Relaxed structures: Mo2As2O

A uniaxial stress strained Mo2As2O along [0001]. Positive strain is tensile. Indices refer to the conventional cell of the ordered crystal (R-3m). The atoms and the rest of the lattice relaxed, so that the only stress is the imposed one.

Mo2As2O (R-3m), relaxed in r2SCAN (VASP):
{"group": "R-3m", "cell": {"a": 4.247, "c": 19.189}, "sites": [["As", "6c", 0, 0, 0.2637], ["Mo", "6c", 0, 0, 0.4015], ["O", "3b", 0, 0, 0.5]]}

Mo2As2O (R-3m), relaxed in LAK (VASP):
{"group": "R-3m", "cell": {"a": 4.302, "c": 19.447}, "sites": [["As", "6c", 0, 0, 0.2651], ["Mo", "6c", 0, 0, 0.4019], ["O", "3b", 0, 0, 0.5]]}

Mo2As2O (R-3m), -1.5% uniaxial strain along [0001], relaxed in r2SCAN (VASP):
{"group": "R-3m", "cell": {"a": 4.25, "c": 18.901}, "sites": [["As", "6c", 0, 0, 0.2619], ["Mo", "6c", 0, 0, 0.4003], ["O", "3b", 0, 0, 0.5]]}

Mo2As2O (R-3m), -1.5% uniaxial strain along [0001], relaxed in PBEsol (VASP):
{"group": "R-3m", "cell": {"a": 4.23, "c": 18.657}, "sites": [["As", "6c", 0, 0, 0.26], ["Mo", "6c", 0, 0, 0.3993], ["O", "3b", 0, 0, 0.5]]}

Mo2As2O (R-3m), -1.5% uniaxial strain along [0001], relaxed in LAK (VASP):
{"group": "R-3m", "cell": {"a": 4.307, "c": 19.157}, "sites": [["As", "6c", 0, 0, 0.2634], ["Mo", "6c", 0, 0, 0.4009], ["O", "3b", 0, 0, 0.5]]}

Mo2As2O (R-3m), +1.5% uniaxial strain along [0001], relaxed in r2SCAN (VASP):
{"group": "R-3m", "cell": {"a": 4.243, "c": 19.477}, "sites": [["As", "6c", 0, 0, 0.2653], ["Mo", "6c", 0, 0, 0.4028], ["O", "3b", 0, 0, 0.5]]}

Mo2As2O (R-3m), +1.5% uniaxial strain along [0001], relaxed in PBEsol (VASP):
{"group": "R-3m", "cell": {"a": 4.226, "c": 19.226}, "sites": [["As", "6c", 0, 0, 0.2639], ["Mo", "6c", 0, 0, 0.4017], ["O", "3b", 0, 0, 0.5]]}

Mo2As2O (R-3m), +1.5% uniaxial strain along [0001], relaxed in LAK (VASP):
{"group": "R-3m", "cell": {"a": 4.299, "c": 19.74}, "sites": [["As", "6c", 0, 0, 0.2667], ["Mo", "6c", 0, 0, 0.4034], ["O", "3b", 0, 0, 0.5]]}

Mo2As2O (R-3m), +3% uniaxial strain along [0001], relaxed in r2SCAN (VASP) (doubtful):
{"group": "R-3m", "cell": {"a": 4.239, "c": 19.765}, "sites": [["As", "6c", 0, 0, 0.2669], ["Mo", "6c", 0, 0, 0.4043], ["O", "3b", 0, 0, 0.5]]}

Mo2As2O (R-3m), +3% uniaxial strain along [0001], relaxed in PBEsol (VASP):
{"group": "R-3m", "cell": {"a": 4.223, "c": 19.51}, "sites": [["As", "6c", 0, 0, 0.2657], ["Mo", "6c", 0, 0, 0.4031], ["O", "3b", 0, 0, 0.5]]}

Mo2As2O (R-3m), +3% uniaxial strain along [0001], relaxed in LAK (VASP):
{"group": "R-3m", "cell": {"a": 4.294, "c": 20.032}, "sites": [["As", "6c", 0, 0, 0.2682], ["Mo", "6c", 0, 0, 0.4048], ["O", "3b", 0, 0, 0.5]]}

Mo2As2O (R-3m), +3% uniaxial strain along [0001], other dimensions held, relaxed in r2SCAN (VASP) (doubtful):
{"group": "R-3m", "cell": {"a": 4.247, "c": 19.765}, "sites": [["As", "6c", 0, 0, 0.2669], ["Mo", "6c", 0, 0, 0.4043], ["O", "3b", 0, 0, 0.5]]}

Mo2As2O (R-3m), +3% uniaxial strain along [0001], other dimensions held, relaxed in PBEsol (VASP):
{"group": "R-3m", "cell": {"a": 4.228, "c": 19.51}, "sites": [["As", "6c", 0, 0, 0.2657], ["Mo", "6c", 0, 0, 0.4031], ["O", "3b", 0, 0, 0.5]]}

Mo2As2O (R-3m), +3% uniaxial strain along [0001], other dimensions held, relaxed in LAK (VASP):
{"group": "R-3m", "cell": {"a": 4.302, "c": 20.032}, "sites": [["As", "6c", 0, 0, 0.2682], ["Mo", "6c", 0, 0, 0.4048], ["O", "3b", 0, 0, 0.5]]}
